Relaxed crystal structures

Cs2KCuO2 (P42/mnm), relaxed in r2SCAN+rVV10:
{"group": "P4_2/mnm", "cell": {"a": 6.151, "c": 7.983}, "sites": [["Cs", "4d", 0, 0.5, 0.25], ["K", "2a", 0, 0, 0], ["Cu", "2b", 0, 0, 0.5], ["O", "4f", 0.2944, 0.2944, 0]]}

Cs2AgCuO2 (C2/m), relaxed in r2SCAN+rVV10:
{"group": "C2/m", "cell": {"a": 10.644, "b": 5.873, "c": 5.189, "beta": 87.25}, "sites": [["Cs", "4i", 0.3107, 0, 0.2416], ["Cu", "2a", 0, 0, 0], ["Ag", "2c", 0, 0, 0.5], ["O", "4i", 0.8657, 0, 0.225]]}

KNa2CuO2 (C2/m), relaxed in r2SCAN+rVV10:
{"group": "C2/m", "cell": {"a": 10.355, "b": 4.163, "c": 4.472, "beta": 99.96}, "sites": [["K", "2a", 0, 0, 0], ["Na", "4i", 0.254, 0, 0.7388], ["Cu", "2d", 0, 0.5, 0.5], ["O", "4i", 0.3433, 0, 0.2584]]}

RbNa2CuO2 (I4/mmm), relaxed in r2SCAN+rVV10:
{"group": "I4/mmm", "cell": {"a": 4.567, "c": 9.522}, "sites": [["Rb", "2a", 0, 0, 0], ["Na", "4d", 0, 0.5, 0.25], ["Cu", "2b", 0, 0, 0.5], ["O", "4e", 0, 0, 0.3129]]}

CsKCu2O2 (Amm2), relaxed in r2SCAN+rVV10:
{"group": "Amm2", "cell": {"a": 4.888, "b": 5.683, "c": 10.093}, "sites": [["Cs", "2a", 0, 0, 0.31], ["K", "2b", 0.5, 0, 0.6905], ["Cu", "4c", 0.2508, 0, -0.0069], ["O", "2a", 0, 0, 0.8603], ["O", "2b", 0.5, 0, 0.1262]]}
